Relaxed structures from a DFT study of these cases:
- Pd in place of one Ru atom in the top plane of the Ru(0001) surface
- Pd in place of one Ru atom 2.1 Å below the Ru(0001) surface
- Pd in place of one Ru atom 4.2 Å below the Ru(0001) surface

They can include metastable forms, forms that only their symmetry keeps from distorting, and reference structures, such as a clean host or a free molecule. Many lattices were held, and may come from another functional. Learned potentials proposed many of the starting structures, and made any amorphous part.

A slab (1 Pd and 53 Ru atoms), relaxed in rev-vdW-DF2 with the first 18 atoms held:
54
Lattice="8.127 0 0 -4.0635 7.0382 0 0 0 24.2" pbc="T T F"
Ru 0 1.564 5.5
Ru 2.709 1.564 5.5
Ru 5.418 1.564 5.5
Ru -1.355 3.91 5.5
Ru 1.354 3.91 5.5
Ru 4.064 3.91 5.5
Ru -2.709 6.256 5.5
Ru 0 6.256 5.5
Ru 2.709 6.256 5.5
Ru 1.355 0.782 7.637
Ru 4.064 0.782 7.637
Ru 6.772 0.782 7.637
Ru 0 3.128 7.637
Ru 2.709 3.128 7.637
Ru 5.418 3.128 7.637
Ru -1.355 5.474 7.637
Ru 1.355 5.474 7.637
Ru 4.064 5.474 7.637
Ru 0.001 1.563 9.763
Ru 2.708 1.563 9.763
Ru 5.418 1.565 9.755
Ru -1.355 3.909 9.755
Ru 1.355 3.908 9.755
Ru 4.065 3.909 9.755
Ru -2.709 6.257 9.763
Ru -0.001 6.256 9.755
Ru 2.711 6.257 9.755
Ru 1.355 0.782 11.931
Ru 4.068 0.78 11.92
Ru 6.769 0.78 11.92
Ru 0 3.132 11.92
Ru 2.71 3.132 11.92
Ru 5.419 3.127 11.924
Ru -1.351 5.471 11.92
Ru 1.355 5.474 11.924
Ru 4.061 5.471 11.92
Ru 5.419 1.573 14.046
Ru -1.362 3.904 14.046
Ru 4.073 3.904 14.046
Ru -0.004 1.565 14.057
Ru 2.715 1.566 14.057
Ru 1.355 3.909 14.057
Ru -2.708 6.25 14.058
Ru 0 6.256 14.057
Ru 2.71 6.255 14.057
Ru 4.046 0.738 16.113
Ru 6.792 0.739 16.114
Ru 1.355 0.781 16.113
Ru 0.047 3.132 16.113
Ru 2.665 3.131 16.113
Ru -1.326 5.51 16.113
Ru 1.356 5.473 16.102
Ru 4.038 5.51 16.114
Pd 5.42 3.127 16.29

A slab (1 Pd and 53 Ru atoms), relaxed in rev-vdW-DF2 with the first 18 atoms held:
54
Lattice="8.127 0 0 -4.0635 7.0382 0 0 0 24.2" pbc="T T F"
Ru 0 1.564 5.5
Ru 2.709 1.564 5.5
Ru 5.418 1.564 5.5
Ru -1.355 3.91 5.5
Ru 1.354 3.91 5.5
Ru 4.064 3.91 5.5
Ru -2.709 6.256 5.5
Ru 0 6.256 5.5
Ru 2.709 6.256 5.5
Ru 1.355 0.782 7.637
Ru 4.064 0.782 7.637
Ru 6.772 0.782 7.637
Ru 0 3.128 7.637
Ru 2.709 3.128 7.637
Ru 5.418 3.128 7.637
Ru -1.355 5.474 7.637
Ru 1.355 5.474 7.637
Ru 4.064 5.474 7.637
Ru 0.005 1.563 9.755
Ru 2.703 1.563 9.755
Ru 5.418 1.564 9.766
Ru -1.353 3.915 9.755
Ru 1.355 3.91 9.76
Ru 4.062 3.915 9.755
Ru -2.709 6.256 9.756
Ru -0.004 6.252 9.755
Ru 2.713 6.252 9.755
Ru 1.354 0.779 11.923
Ru 4.051 0.775 11.89
Ru 6.784 0.775 11.89
Ru 0.001 3.128 11.926
Ru 2.707 3.129 11.926
Ru 5.418 3.141 11.89
Ru -1.357 5.475 11.923
Ru 1.354 5.473 11.926
Ru 4.065 5.475 11.923
Pd 5.417 1.564 14.043
Ru 0.024 1.559 14.068
Ru 2.683 1.558 14.069
Ru -1.347 3.934 14.069
Ru 1.353 3.91 14.069
Ru 4.054 3.934 14.068
Ru -0.018 6.236 14.069
Ru 2.725 6.237 14.068
Ru -2.71 6.256 14.073
Ru 1.353 0.778 16.144
Ru 4.031 0.764 16.148
Ru 6.803 0.763 16.148
Ru 0.008 3.133 16.118
Ru 2.699 3.133 16.118
Ru 5.417 3.164 16.148
Ru -1.359 5.476 16.144
Ru 1.354 5.463 16.118
Ru 4.067 5.476 16.143

A slab (1 Pd and 53 Ru atoms), relaxed in rev-vdW-DF2 with the first 18 atoms held:
54
Lattice="8.127 0 0 -4.0635 7.0382 0 0 0 24.2" pbc="T T F"
Ru 0 1.564 5.5
Ru 2.709 1.564 5.5
Ru 5.418 1.564 5.5
Ru -1.355 3.91 5.5
Ru 1.354 3.91 5.5
Ru 4.064 3.91 5.5
Ru -2.709 6.256 5.5
Ru 0 6.256 5.5
Ru 2.709 6.256 5.5
Ru 1.355 0.782 7.637
Ru 4.064 0.782 7.637
Ru 6.772 0.782 7.637
Ru 0 3.128 7.637
Ru 2.709 3.128 7.637
Ru 5.418 3.128 7.637
Ru -1.355 5.474 7.637
Ru 1.355 5.474 7.637
Ru 4.064 5.474 7.637
Ru 2.709 1.553 9.738
Ru 1.345 3.915 9.738
Ru 4.073 3.915 9.738
Ru 0.001 1.565 9.756
Ru 5.417 1.565 9.756
Ru -1.354 3.912 9.752
Ru -2.707 6.255 9.752
Ru -0.002 6.255 9.752
Ru 2.709 6.255 9.756
Ru 1.34 0.751 11.927
Ru 4.078 0.751 11.926
Ru 6.773 0.782 11.926
Ru -0.033 3.13 11.926
Pd 2.71 3.128 11.91
Ru 5.452 3.131 11.926
Ru -1.354 5.474 11.931
Ru 1.336 5.501 11.926
Ru 4.083 5.502 11.927
Ru 0.002 1.565 14.062
Ru 2.71 1.558 14.087
Ru 5.418 1.565 14.062
Ru -1.354 3.912 14.07
Ru 1.35 3.913 14.087
Ru 4.069 3.913 14.088
Ru -2.707 6.256 14.071
Ru -0.001 6.256 14.07
Ru 2.71 6.255 14.062
Ru 1.358 0.783 16.125
Ru 4.063 0.783 16.125
Ru 6.774 0.782 16.116
Ru 0.004 3.13 16.125
Ru 2.711 3.128 16.129
Ru 5.417 3.129 16.125
Ru -1.353 5.474 16.124
Ru 1.356 5.472 16.125
Ru 4.065 5.472 16.125
